Relaxed structures: Sc3Mn on amorphous ZrO2

The learned potential PET-MAD made the oxide and the electrode by melting and quenching. DFT then relaxed the atoms toward forces of 0.1 eV/Å.

A periodic stack of oxide and electrode (Mn14O84Sc42Zr42), relaxed in r2SCAN:
182
Lattice="10.5 0 0 0 10.5 0 0 0 24.9695" pbc="T T T"
O 8.583 1.049 0.017
O 6.57 5.335 0.123
Zr 4.295 9.334 0.116
Zr 3.185 2.354 0.205
Zr 0.972 6.196 0.601
Zr 9.358 9.443 0.838
Zr 10.005 2.454 0.987
O 3.233 0.289 1.055
O 8.053 7.634 1.124
O 0.505 4.324 1.231
Zr 6.757 1.193 1.287
O 5.087 2.65 1.371
O 0.139 0.519 1.455
O 0.181 7.898 1.496
O 7.91 2.925 1.652
O 5.07 8.352 1.76
O 7.704 9.968 1.949
O 4.772 5.644 1.999
O 2.424 2.487 2.107
Zr 6.635 4.52 2.118
O 2.078 6.085 2.417
Zr 1.828 0.189 2.602
Zr 6.968 8.065 2.714
O 2.586 8.767 2.695
O 10.29 2.68 3.091
O 7.516 5.981 3.12
Zr 3.858 7.188 3.123
O 5.846 0.947 3.229
Zr 1.229 4.183 3.26
Zr 4.293 2.423 3.385
Zr 0.918 7.704 3.525
O 10.453 5.789 3.744
O 5.916 3.703 3.825
O 0.394 9.677 3.772
O 3.092 3.96 4.117
O 2.832 0.949 4.182
O 5.494 7.554 4.235
O 8.304 8.306 4.213
O 8.364 0.658 4.446
O 2.526 7.239 4.81
Zr 8.847 6.342 4.857
Zr 9.388 2.388 4.975
Zr 6.422 0.723 5.218
O 8.645 4.314 5.343
O 0.856 3.574 5.377
Zr 9.473 9.675 5.438
O 4.881 9.816 5.444
O 0.006 7.772 5.46
O 4.693 2.074 5.559
O 0.042 0.877 5.897
Zr 6.379 4.209 5.99
Zr 3.225 0.261 6.119
O 7.38 2.289 6.13
O 4.508 4.957 6.121
O 7.039 6.351 6.082
Zr 2.874 3.685 6.162
Zr 5.798 8.107 6.264
O 7.391 9.644 6.428
Zr 1.738 7.356 6.777
Sc 10.299 4.528 6.923
O 4.008 7.622 7.148
O 1.962 5.296 7.223
O 2.653 1.902 7.251
O 2.09 9.463 7.294
Sc 0.526 1.708 7.695
Sc 4.388 5.702 8.009
Sc 7.911 6.213 7.957
Sc 7.909 2.459 8.121
Sc 7.955 9.556 8.511
Sc 4.449 1.989 8.714
Sc 3.79 8.929 8.853
Mn 6.422 4.362 8.971
Sc 0.666 9.388 9.083
Sc 1.733 4.614 9.308
Mn 9.682 3.612 9.495
Mn 9.648 1.183 9.844
Sc 9.951 6.74 10.117
Mn 8.031 4.868 10.347
Sc 6.07 6.854 10.281
Sc 4.573 4.182 10.758
Mn 9.243 9.903 10.847
Sc 6.012 10.232 10.841
Sc 1.639 1.215 10.884
Sc 2.576 7.22 11.094
Sc 7.48 2.541 11.187
Mn 3.272 9.74 11.643
Sc 0.041 3.921 11.839
Mn 0.395 8.782 11.913
Sc 8.03 8.11 12.193
Sc 4.294 1.638 12.367
Mn 8.605 5.56 12.439
Mn 0.052 6.741 12.626
Sc 9.751 0.783 13.005
Sc 4.977 8.196 13.058
Sc 2.924 4.908 13.23
Mn 1.654 10.077 13.167
Sc 6.057 5.39 13.391
Sc 8.215 3.288 14.105
Sc 6.946 0.095 14.219
Sc 1.762 2.212 14.163
Sc 2.116 7.669 14.237
Mn 8.15 6.402 14.389
Sc 9.778 8.551 14.537
Sc 0.04 5.312 14.847
Sc 3.694 10.3 14.779
Mn 6.893 7.997 15.017
Sc 4.943 2.9 15.133
Mn 1.008 10.41 15.259
Mn 9.392 0.203 15.861
Sc 4.792 6.648 16.078
Sc 10.279 2.609 16.39
Sc 7.545 4.904 16.527
Sc 2.641 4.617 16.565
Sc 7.342 1.617 17.046
Sc 2.432 1.312 17.285
Sc 8.438 8.447 17.276
Sc 1.761 8.687 17.27
Sc 5.366 9.434 17.303
O 6.625 3.432 17.878
O 4.567 5.314 17.994
Zr 10.476 5.8 18.168
O 10.213 7.88 18.196
O 5.85 0.674 18.275
O 0.712 2.15 18.252
O 1.848 4.8 18.384
O 8.183 5.746 18.399
Sc 9.98 0.474 18.54
Zr 6.27 6.657 18.83
O 6.806 8.677 18.762
O 1.3 10.027 18.877
Zr 4.857 3.336 19.012
O 8.293 1.661 19.135
O 3.317 1.911 19.066
Zr 3.129 6.414 19.287
Zr 8.16 3.705 19.451
O 10.108 4.274 19.61
Zr 6.956 0.152 19.841
Zr 1.503 3.242 19.886
Zr 0.75 8.242 20.008
O 9.024 9.722 20.01
Zr 3.079 10.482 20.01
O 6.362 4.726 20.17
O 4.899 7.144 20.247
O 3.348 4.327 20.317
O 5.881 2.126 20.572
O 1.774 1.482 21.013
O 4.958 10.07 21.013
O 2.563 6.735 21.39
O 1.872 9.457 21.457
O 8.415 3.375 21.565
O 1.098 4.01 21.817
O 10.35 7.74 21.866
O 7.339 0.391 21.996
Zr 5.207 7.965 22.031
O 7.202 8.092 22.025
Zr 8.908 9.251 22
Zr 6.334 4.269 22.166
Zr 5.286 1.324 22.431
O 4.457 3.278 22.415
Zr 2.947 4.797 22.352
O 9.947 0.555 22.452
O 7.899 5.581 22.67
O 4.9 5.833 22.698
Zr 9.901 4.935 22.842
Zr 1.474 0.658 22.911
Zr 8.506 1.87 23.017
Zr 1.841 7.931 22.993
O 3.739 8.847 23.136
O 6.627 2.577 23.421
O 3.493 1.067 23.471
O 1.319 5.885 23.505
O 9.562 3.373 24.009
O 8.748 8.861 24.016
O 1.082 9.477 24.024
Zr 7.7 7 24.192
O 5.693 7.715 24.227
O 1.279 2.03 24.5
O 3.341 4.389 24.534
O 9.614 6.128 24.491
O 5.733 0.211 24.735
Zr 4.607 5.986 24.96
O 2.905 7.267 24.967

A periodic stack of oxide and electrode (Mn14O84Sc42Zr42), relaxed in r2SCAN:
182
Lattice="10.5 0 0 0 10.5 0 0 0 25.0335" pbc="T T T"
O 5.687 10.283 0.015
Zr 6.945 1.487 0.38
Zr 1.936 3.828 0.379
Zr 6.794 6.198 0.499
O 2.724 1.823 0.621
Zr 9.182 3.822 0.851
O 0.445 5.145 1.129
Zr 9.005 9.271 1.123
O 2.912 7.107 1.359
O 0.025 7.657 1.534
O 0.027 2.664 1.716
O 7.441 3.264 1.716
Zr 1.902 9.014 1.831
O 8.462 5.592 1.864
O 0.19 10.174 1.939
O 8.194 0.683 2.026
O 5.446 1.591 1.975
O 3.004 3.913 2.248
O 5.698 5.611 2.204
O 7.805 8.322 2.429
O 3.42 10.227 2.422
Zr 3.507 1.896 2.581
Zr 3.659 5.837 2.853
Zr 10.327 6.236 3.037
Zr 10.114 1.288 3.098
Zr 7.236 4.681 3.366
O 1.641 1.393 3.463
Zr 6.82 1.362 3.641
O 5.773 10.04 3.721
O 1.989 8.655 3.837
O 1.661 5.95 3.86
O 8.571 2.533 4.047
O 5.904 3.317 3.958
O 4.387 7.434 3.952
Zr 7.074 8.609 4.246
O 9.118 5.069 4.385
Zr 3.915 9.448 4.376
O 9.979 7.619 4.486
O 8.223 10.325 4.477
O 3.859 1.462 4.613
O 6.927 6.434 4.706
O 3.9 4.871 4.806
O 0.835 3.429 4.933
O 10.411 1.005 5.247
Zr 1.895 1.481 5.535
O 6.354 1.6 5.713
Zr 1.323 7.984 5.719
Zr 4.878 3.017 5.751
Zr 9.54 3.125 5.817
Zr 1.98 4.864 5.776
Zr 5.037 6.466 5.88
O 5.37 8.597 5.928
Zr 8.823 6.518 6.001
O 2.626 9.925 6.015
O 7.993 8.409 6.193
Zr 9.084 10.233 6.342
O 0.377 6.153 6.465
O 2.96 6.764 6.46
O 2.912 3.085 6.559
O 5.779 4.617 6.58
O 0.043 8.984 6.93
O 8.708 4.614 7.022
O 8.748 1.699 7.136
Sc 6.767 1.253 7.64
Sc 6.47 8.609 7.691
Sc 3.192 10.01 8.095
Sc 6.985 4.665 8.17
Sc 10.355 5.238 8.417
Sc 2.094 2.931 8.536
Sc 2.864 6.819 8.619
Sc 0.332 8.849 8.987
Sc 9.448 1.997 9.1
Mn 5.045 1.065 9.428
Sc 5.659 6.756 10.003
Mn 4.884 9.37 9.96
Mn 6.673 2.305 10.076
Sc 4.595 3.69 10.44
Mn 2.029 4.891 10.378
Mn 0.746 6.662 10.479
Sc 7.369 10.305 10.452
Mn 0.314 3.814 10.641
Sc 8.702 7.352 10.654
Mn 2.763 8.819 10.709
Sc 1.56 0.559 10.851
Sc 7.997 4.429 11.136
Sc 4.449 0.723 11.708
Sc 3.129 6.633 11.91
Mn 0.821 8.215 11.863
Sc 9.771 2.203 12.385
Sc 5.714 8.449 12.482
Sc 2.194 3.277 12.577
Sc 0.133 5.561 12.749
Sc 6.855 2.021 12.957
Sc 9.213 9.782 13.038
Sc 5.401 4.915 13.252
Sc 2.694 9.328 13.475
Sc 8.095 7.066 14.034
Mn 0.182 7.932 14.202
Sc 4.22 2.026 14.506
Sc 8.49 4.153 14.569
Sc 2.484 5.71 14.923
Sc 0.642 0.618 15.017
Mn 8.706 1.432 15.004
Sc 6.728 10.051 15.036
Mn 6.1 4.148 15.431
Mn 10.439 6.221 15.423
Mn 6.807 2.103 15.672
Mn 9.566 8.972 15.788
Sc 5.23 7 15.902
Sc 0.594 3.637 16.13
Sc 1.615 8.384 16.338
Sc 3.902 10.317 16.517
Sc 4.031 3.703 16.841
Sc 8.547 6.749 17.254
Sc 8.737 0.62 17.504
Sc 7.577 3.731 17.484
O 8.511 8.942 17.807
O 2.301 10.05 17.774
Sc 5.741 1.361 18.118
Zr 1.978 5.656 18.096
O 0.924 3.475 18.181
O 1.58 7.657 18.266
Sc 1.47 1.395 18.355
Zr 6.438 8.921 18.502
O 3.668 4.586 18.698
O 5.862 3.313 18.846
Sc 5.504 5.718 18.825
Zr 10.41 8.774 18.881
O 10.123 0.421 19.11
O 8.59 2.858 19.16
O 9.498 6.819 19.208
Zr 3.185 8.79 19.243
O 7.246 0.364 19.274
Zr 10.017 4.437 19.439
O 6.662 7.261 19.807
Zr 3.964 3.03 20.033
O 1.207 5.509 20.135
O 2.277 1.825 20.166
O 3.546 6.906 20.27
O 1.431 9.153 20.329
O 4.956 9.156 20.296
Zr 7.09 3.598 20.524
Zr 8.725 0.562 20.783
O 9.253 8.981 20.872
O 5.672 5.067 21.004
Zr 8.537 6.933 21.027
O 0.155 3.211 21.188
O 8.65 4.867 21.316
O 5.423 2.527 21.502
Zr 5.253 7.357 21.455
Zr 5.168 0.389 21.555
O 8.148 2.266 21.76
Zr 2.218 5.993 21.79
O 2.987 3.885 21.866
Zr 1.582 2.057 22.038
O 0.121 0.551 22.074
O 7.046 10.316 22.065
O 10.288 6.968 22.283
Zr 0.536 8.975 22.267
O 7.107 7.449 22.393
O 2.299 7.99 22.557
O 3.343 0.882 22.666
Zr 9.399 3.502 22.809
O 4.162 6.183 22.805
O 4.846 8.917 22.862
Zr 4.902 4.03 23.157
O 0.785 3.092 23.776
Zr 6.782 8.993 23.808
O 1.731 6.006 23.995
O 6.423 4.894 24.118
O 9.229 5.077 24.149
O 5.378 2.167 24.16
Zr 3.457 7.503 24.319
O 0.05 8.762 24.251
O 8.499 2.552 24.442
Zr 3.921 0.585 24.6
O 3.638 4.297 24.637
Zr 10.402 6.714 24.576
O 8.117 10.314 24.645
O 5.455 7.524 24.947
O 8.172 7.652 24.89
O 2.812 9.356 24.963

A periodic stack of oxide and electrode (Mn14O84Sc42Zr42), relaxed in r2SCAN:
182
Lattice="10.5 0 0 0 10.5 0 0 0 24.9806" pbc="T T T"
Zr 3.702 4.188 0.017
O 5.474 5.402 0.102
Zr 7.132 2.297 0.255
O 8.933 3.628 0.407
O 1.36 8.313 0.384
O 2.427 5.607 0.758
O 9.357 9.157 0.785
O 0.558 0.954 0.856
O 5.74 0.564 1.056
O 8.297 0.851 1.069
O 3.102 0.094 1.348
Zr 5.7 7.049 1.283
O 7.759 5.94 1.512
O 4.266 8.387 1.605
O 0.889 3.455 1.754
O 10.278 5.968 1.915
O 6.923 8.697 1.907
O 6.885 3.265 2.048
Zr 2.26 1.871 2.147
O 3.775 3.456 2.07
Zr 8.991 7.594 2.095
Zr 2.047 8.947 2.214
Zr 9.714 0.308 2.486
Zr 8.85 4.211 2.585
Zr 1.573 5.18 2.762
Zr 5.118 9.894 2.832
O 5.411 6.229 3.022
O 2.109 7.11 3.023
O 10.491 8.72 3.024
O 1.308 0.3 3.217
Zr 5.368 2.712 3.268
O 9.466 2.272 3.376
O 3.919 1.197 3.475
O 6.408 0.948 3.681
O 3.439 9.233 3.928
O 10.392 4.588 4.099
O 7.728 4.877 4.122
O 8.532 7.354 4.179
O 1.899 2.533 4.331
O 9 10.358 4.383
O 2.737 5.163 4.494
O 6.156 8.915 4.463
Zr 6.43 6.786 4.599
Zr 2.474 0.452 4.996
O 5.253 3.551 5.027
Zr 2.79 7.257 4.987
Zr 0.022 2.692 5.182
Zr 9.991 8.547 5.303
Zr 7.215 10.435 5.259
O 0.626 6.745 5.544
O 1.591 9.102 5.545
Zr 9.165 5.684 5.553
O 4.693 6.965 5.671
Zr 3.286 3.862 5.972
O 0.586 1 6.286
O 8.859 3.581 6.398
O 7.239 6.119 6.422
O 6.556 1.446 6.507
O 3.359 1.732 6.511
Zr 6.714 3.53 6.647
O 8.383 9.286 6.638
O 1.194 3.709 6.74
O 4.907 4.477 7.337
Sc 1.212 5.782 7.343
Sc 1.827 8.922 7.561
Sc 4.853 0.905 7.7
Sc 4.571 6.553 7.658
Sc 8.015 7.529 7.841
Sc 1.7 1.819 7.944
Sc 9.557 10.484 7.932
Sc 9.519 3.835 8.462
Mn 10.121 6.305 9.206
Sc 4.842 3.833 9.288
Mn 3.793 9.432 9.251
Mn 0.09 8.521 9.439
Mn 1.678 10.062 9.788
Sc 2.388 7.17 9.909
Sc 7.139 1.888 9.951
Mn 5.572 7.634 10.074
Mn 5.69 9.652 10.074
Sc 7.535 5.642 10.348
Sc 1.523 4.185 10.385
Sc 10.327 1.305 10.548
Sc 8.332 9.051 10.649
Sc 3.416 1.279 10.765
Sc 10.441 6.674 11.615
Mn 6.328 3.63 11.748
Sc 4.338 5.563 11.761
Sc 3.785 8.851 11.871
Sc 9.543 3.913 12.217
Sc 0.82 9.576 12.31
Sc 5.917 0.426 12.612
Sc 6.437 7.667 12.621
Mn 7.502 2.372 12.979
Mn 1.745 4.592 13.159
Sc 1.409 2.187 13.519
Sc 4.584 3.017 13.62
Sc 2.065 7.021 13.821
Sc 8.747 0.009 13.864
Sc 7.296 4.826 13.909
Sc 9.069 7.402 14.038
Sc 3.191 10.228 14.497
Mn 0.298 5.049 14.562
Mn 6.788 1.721 14.811
Sc 4.71 6.228 14.943
Mn 0.589 8.834 14.994
Sc 9.244 2.729 15.222
Mn 6.958 6.99 15.383
Sc 6.041 9.309 15.47
Sc 2.431 4.097 16.028
Mn 0.407 6.852 15.979
Sc 4.62 1.498 16.474
Sc 1.231 0.618 16.697
Sc 8.87 8.671 16.705
Sc 6.351 3.876 16.754
Sc 8.746 5.551 16.757
Sc 2.529 8.291 16.76
O 1.269 6.89 17.715
Sc 5.763 6.848 17.753
O 2.651 3.94 18.202
O 1.964 9.894 18.237
O 3.905 7.767 18.443
O 4.702 1.357 18.601
O 0.309 1.451 18.582
O 6.675 3.12 18.654
O 9.363 4.732 18.745
Zr 2.813 5.961 18.701
O 9.498 8.7 18.667
Zr 4.084 9.828 18.719
Sc 6.799 1.109 19.183
Zr 4.495 3.458 19.18
Zr 10.259 6.696 19.16
Zr 7.408 4.915 19.541
Zr 0.283 10.037 19.493
Zr 0.064 3.211 19.622
Zr 7.621 8.444 19.763
O 6.274 6.75 19.942
O 5.87 9.773 19.867
O 1.071 5.142 20.104
O 1.191 8.081 20.182
O 8.581 10.462 20.226
O 3.69 5.456 20.482
O 9.036 2.682 20.733
O 8.999 7.125 20.819
O 3.327 10.045 20.768
O 5.895 4.226 20.875
O 3.664 2.77 21.022
O 6.602 1.511 21.193
O 1.194 2.788 21.279
O 0.704 10.434 21.392
Zr 5.304 6.171 21.676
Zr 2.39 1.183 21.768
Zr 2.301 4.506 21.785
O 7.009 8.668 21.831
Zr 2.063 8.476 21.892
Zr 5.246 9.688 21.906
Zr 8.55 1.071 21.99
O 4.198 7.92 21.953
Zr 5.5 2.808 22.403
O 4.389 1 22.622
O 7.116 6.069 22.594
O 2.104 6.504 22.665
Zr 8.641 7.684 22.756
O 4.165 4.572 22.941
O 0.3 8.177 23.053
O 8.85 9.722 23.311
O 10.141 1.489 23.424
O 2.247 10.225 23.427
O 7.129 3.576 23.517
O 7.143 0.975 23.617
O 1.29 4.325 23.717
O 9.511 6.111 23.956
O 5.347 9.524 24.007
Zr 0.225 9.964 24.276
Zr 1.002 6.488 24.366
Zr 7.643 5.335 24.454
O 5.07 2.55 24.57
O 7.371 7.656 24.554
Zr 4.145 0.594 24.671
Zr 0.357 2.836 24.778
O 2.549 2.349 24.96
Zr 7.312 9.735 24.97

A periodic stack of oxide and electrode (Mn14O84Sc42Zr42), relaxed in r2SCAN:
182
Lattice="10.5 0 0 0 10.5 0 0 0 24.7114" pbc="T T T"
Zr 7.627 4.769 0.029
Zr 7.114 8.237 0.061
O 7.937 10.075 0.133
O 8.543 2.605 0.177
Zr 6.784 1.443 0.329
Zr 4.137 5.336 0.338
O 10.392 0.931 0.908
O 8.354 6.77 0.961
O 3.761 7.256 1.054
O 10.31 8.77 1.232
O 0.486 3.45 1.256
O 2.583 9.845 1.363
O 0.499 6.279 1.634
O 5.196 1.192 1.7
O 3.322 3.929 1.69
O 6.049 8.644 1.903
O 7.873 4.02 2.046
O 5.519 5.652 2.064
O 7.672 1.18 2.242
Zr 9.315 2.45 2.207
Zr 0.923 10.269 2.344
Zr 1.415 4.75 2.616
Zr 9.563 7.412 2.773
Zr 3.942 2.268 2.851
Zr 4.668 7.284 2.988
Zr 6.503 10.249 3.17
O 2.207 1.272 3.275
Zr 6.744 4.839 3.485
O 8.251 9.023 3.461
O 10.147 1.012 3.579
O 3.064 6.272 3.633
O 10.331 3.644 3.657
O 8.298 6.1 3.694
O 0.45 8.89 3.82
O 5.199 3.464 4.021
O 0.401 6.101 4.064
O 2.463 3.726 4.235
O 4.99 0.889 4.295
O 5.269 8.791 4.471
O 5.549 6.179 4.741
Zr 1.018 2.218 4.838
O 7.481 0.621 4.923
Zr 9.274 9.909 5.01
O 7.603 3.815 5.173
Zr 9.449 5.132 5.249
Zr 3.807 4.851 5.356
Zr 1.18 7.519 5.372
Zr 6.31 2.168 5.557
O 2.538 9.045 5.913
Zr 4.154 10.254 5.862
O 10.421 0.935 6.104
Zr 6.391 7.726 6.074
O 0.263 3.672 6.192
O 7.892 6.323 6.277
O 2.561 6.199 6.353
O 8.038 8.992 6.571
O 5.114 3.749 6.703
O 5.354 1.083 7.18
Sc 6.859 4.807 7.163
O 4.979 8.835 7.206
Sc 1.259 10.224 7.152
Sc 9.379 7.38 7.37
Sc 1.189 5.042 7.511
Sc 9.696 2.406 7.558
Sc 3.551 2.301 7.654
Sc 3.269 7.645 7.841
Sc 8.262 10.006 8.378
Sc 6.653 2.197 8.856
Sc 4.858 10.119 8.912
Mn 0.636 8.509 9.051
Mn 2.276 0.637 9.222
Sc 4.142 4.837 9.434
Mn 0.106 0.126 9.541
Sc 8.861 4.617 9.687
Sc 6.335 6.996 9.788
Mn 9.128 1.74 9.997
Sc 0.975 2.863 10.268
Sc 1.339 6.349 10.494
Mn 3.85 7.073 10.49
Sc 9.207 8.18 10.796
Sc 2.316 9.257 10.811
Sc 3.819 1.69 11.025
Sc 7.517 0.381 11.391
Sc 6.369 3.927 11.599
Mn 8.822 2.659 11.821
Sc 5.376 8.934 11.933
Sc 10.49 0.495 12.143
Mn 4.946 6.384 12.275
Sc 3.068 4.51 12.387
Sc 9.592 5.374 12.482
Mn 7.103 6.456 12.52
Mn 7.954 8.396 13.122
Sc 3.014 7.709 13.488
Sc 2.713 0.376 13.721
Sc 5.738 1.261 13.675
Sc 10.486 8.177 13.921
Sc 0.484 3.049 14.027
Mn 5.674 5.25 14.051
Sc 7.852 3.659 14.335
Mn 1.483 5.535 14.31
Sc 8.462 0.092 14.624
Mn 8.136 6.577 14.602
Mn 3.654 5.659 14.79
Sc 6.026 8.131 14.846
Sc 3.73 3.188 14.931
Mn 10.021 5.592 14.905
Sc 0.973 0.11 16.432
Sc 4.065 0.053 16.395
Sc 5.991 5.365 16.617
Sc 3.484 7.329 16.738
Sc 5.973 2.228 16.751
Sc 9.071 8.328 16.843
Sc 9.085 2.166 16.899
Sc 1.582 4.883 16.852
Sc 9.081 5.25 17.244
O 0.324 9.042 17.805
O 0.233 1.477 17.92
O 2.634 0.318 18.004
O 2.245 6.457 18.102
O 4.82 6.486 18.13
O 5.216 0.61 18.16
O 7.499 1.839 18.173
O 7.351 5.578 18.273
O 5.133 3.569 18.374
O 2.317 3.688 18.518
Zr 7.216 10.324 18.614
O 0.023 5.259 18.693
Zr 3.643 2.006 18.991
Zr 0.559 7.231 18.996
Zr 7.167 3.683 19.103
O 8.144 8.455 19.061
Zr 6.486 7.211 19.25
Zr 4.168 9.464 19.207
Zr 0.323 3.244 19.275
Zr 3.788 5.105 19.333
Zr 0.641 10.386 19.368
O 2.269 8.867 19.842
O 9.235 0.499 19.855
O 1.602 1.548 20.276
O 8.882 3.466 20.278
O 4.16 0.603 20.53
O 5.646 5.521 20.469
O 6.513 2.513 20.735
O 5.017 8.253 20.721
O 0.043 8.588 20.706
O 3.715 3.428 20.85
O 2.906 6.19 20.823
O 6.988 10.184 20.781
O 8.452 6.536 21.01
O 0.718 4.21 21.11
Zr 8.306 1.502 21.409
Zr 8.522 8.622 21.382
Zr 2.018 7.99 21.716
Zr 9.334 4.872 21.817
Zr 2.551 1.315 22.122
Zr 5.397 6.699 22.186
Zr 5.386 10.217 22.191
Zr 2.264 4.853 22.343
O 0.73 6.38 22.345
Zr 5.548 3.198 22.383
O 9.094 10.338 22.402
O 9.56 2.648 22.503
O 3.147 9.803 22.499
O 6.729 8.336 22.644
O 7.347 4.436 22.655
O 6.802 1.288 22.946
O 4.386 1.588 22.932
O 4.361 4.838 22.985
O 3.66 7.364 23.005
O 1.971 3.008 23.208
O 0.947 0.714 23.317
O 9.171 8.004 23.495
O 1.294 8.485 23.766
O 9.596 5 23.907
Zr 0.197 2.506 24.132
Zr 10.023 9.85 24.127
O 6.1 6.318 24.234
O 5.221 9.627 24.19
O 2.152 5.508 24.351
Zr 0.179 6.759 24.405
Zr 3.35 8.89 24.525
O 5.953 3.429 24.635

A periodic stack of oxide and electrode (Mn14O84Sc42Zr42), relaxed in r2SCAN:
182
Lattice="10.5 0 0 0 10.5 0 0 0 24.385" pbc="T T T"
Zr 4.78 0.799 0.002
Zr 1.967 8.539 0.03
Zr 2.144 3.007 0.111
O 3.047 4.835 0.247
Zr 9.697 5.937 0.226
Zr 9.616 0.523 0.253
Zr 7.388 3.091 0.43
O 0.497 9.595 0.687
O 5.905 7.113 0.887
O 0.64 4.348 1.039
O 5.874 9.73 0.996
O 3.297 9.96 0.997
O 5.674 4.415 1.067
O 0.806 1.713 1.157
O 3.566 2.115 1.275
O 3.064 7.381 1.417
O 8.481 4.697 1.454
O 8.618 1.848 1.628
O 6.119 1.798 1.84
O 8.6 9.832 1.895
Zr 1.915 5.781 2.032
O 10.478 6.968 1.959
Zr 4.709 8.526 2.177
Zr 6.826 5.859 2.354
Zr 10.151 3.113 2.513
Zr 2.227 0.538 2.56
Zr 4.814 3.219 2.709
O 3.092 4.412 2.971
Zr 9.558 8.44 3.084
Zr 7.556 0.689 3.162
O 5.2 6.76 3.359
O 0.696 9.81 3.439
O 6.633 4.14 3.46
O 7.864 7.252 3.485
O 3.349 9.418 3.506
O 3.767 1.586 3.641
O 1.136 2.1 3.59
O 0.252 4.671 3.64
O 5.978 9.574 3.623
O 9.016 2.039 4.046
O 2.184 6.703 3.983
O 8.706 9.923 4.528
Zr 4.478 0.081 4.949
Zr 10.433 0.73 4.919
O 6.328 1.532 4.88
O 4.513 3.737 4.859
Zr 3.912 5.866 4.926
O 10.33 7.659 4.98
Zr 2.03 8.65 5.025
Zr 2.574 2.719 5.056
Zr 6.427 7.926 5.091
Zr 0.54 5.785 5.306
O 4.293 7.884 5.424
Zr 6.476 3.686 5.505
O 6.167 5.779 5.733
O 2.285 4.647 5.852
O 0.931 2.078 6.217
O 0.719 9.763 6.198
O 5.834 9.68 6.288
O 3.631 1.556 6.399
O 9.992 4.834 6.702
Zr 7.169 0.734 6.789
Sc 9.451 8.83 6.778
O 9.253 0.759 6.913
O 7.787 3.021 6.881
Sc 1.968 0.418 7.305
Sc 9.828 2.846 7.282
Sc 4.398 8.543 7.429
Mn 7.066 8.703 7.652
Sc 6.344 6.16 7.825
Sc 2.646 5.117 7.896
Sc 4.339 2.242 8.208
Sc 9.912 5.791 8.507
Sc 7.041 3.164 8.88
Sc 1.85 7.856 8.867
Sc 9.02 0.36 9.169
Mn 8.281 7.64 9.188
Mn 6.158 0.774 9.421
Mn 4.651 4.638 9.443
Mn 4.221 6.61 9.587
Mn 10.13 8.591 9.79
Mn 1.005 10.272 9.966
Sc 6.14 8.604 10.131
Sc 3.591 10.228 10.159
Sc 1.765 2.44 10.259
Sc 9.373 3.276 10.536
Mn 7.399 1.285 11.043
Sc 6.513 5.614 11.035
Sc 4.989 2.678 11.288
Sc 2.501 5.327 11.281
Sc 9.501 6.373 11.544
Sc 8.59 9.307 11.752
Sc 1.318 8.429 11.953
Sc 10.384 1.159 12.359
Sc 4.198 7.71 12.415
Mn 0.136 4.034 12.459
Sc 5.848 10.378 12.766
Sc 2.683 0.374 13.029
Sc 7.673 2.754 13.094
Mn 0.871 5.674 13.417
Sc 5.075 4.99 14.025
Sc 2.181 3.556 14.095
Sc 6.781 7.708 14.074
Mn 2.619 6.556 14.196
Sc 10.063 7.879 14.299
Sc 4.863 2.054 14.42
Sc 9.025 4.993 14.58
Mn 2.189 8.697 14.693
Mn 0.515 10.17 14.683
Sc 8.39 10.483 14.673
Mn 4.173 9.056 14.831
Sc 10.331 2.14 15.657
Sc 2.644 0.719 15.975
Sc 6.92 2.899 16.307
Sc 1.248 6.176 16.374
Sc 4.367 6.925 16.417
Sc 5.807 10.213 16.411
Sc 8.253 7.57 17.017
Sc 3.779 3.678 17.112
O 7.05 1.27 17.548
Sc 0.08 9.974 17.464
O 9.937 1.419 17.611
O 8.088 4.113 17.625
O 2.646 7.235 17.647
O 10.191 6.72 17.799
O 2.002 0.453 17.92
O 1.663 4.649 18.127
O 4.5 5.339 18.174
Zr 9.914 4.708 18.293
O 6.864 6.888 18.347
O 8.938 8.908 18.399
Zr 3.076 9.162 18.395
O 5.051 10.077 18.413
Zr 1.314 2.413 18.556
Zr 6.465 4.889 18.703
Zr 5.309 1.638 18.848
O 3.434 2.634 19.003
Zr 8.468 1.624 19.111
O 1.06 8.98 19.183
Zr 2.884 5.961 19.277
Zr 6.376 8.7 19.31
O 6.851 2.914 19.591
O 4.284 7.624 19.735
Zr 9.922 7.653 19.733
O 10.031 3.158 19.754
O 7.247 0.045 19.929
O 9.009 5.808 20.04
O 9.897 0.522 20.18
O 3.229 9.878 20.39
O 1.237 6.64 20.522
O 1.548 1.707 20.741
O 2.785 4.642 20.838
O 6.507 5.058 20.776
O 7.891 8.091 20.909
O 5.009 1.858 20.962
Zr 1.276 10.108 21.009
Zr 3.246 2.72 21.349
O 8.215 1.917 21.432
O 10.223 8.788 21.463
Zr 8.588 10.067 21.482
Zr 6.468 3.111 21.69
Zr 4.166 8.425 21.664
Zr 10.169 2.421 21.842
Zr 7.914 6.137 21.842
Zr 1.516 5.666 22.247
O 4.639 3.967 22.511
O 1.348 3.555 22.641
O 9.856 5.377 22.584
O 5.915 7.087 22.605
O 2.314 9.174 22.584
O 10.491 0.592 22.674
O 3.373 6.703 22.679
O 5.152 9.685 22.986
O 3.208 1.681 23.198
O 7.178 4.531 23.197
O 6.237 1.976 23.543
O 8.121 10.024 23.48
O 9.19 2.548 23.745
Zr 4.872 5.501 23.698
O 8.314 7.159 23.798
Zr 6.698 8.536 23.92
O 1.05 6.722 24.02
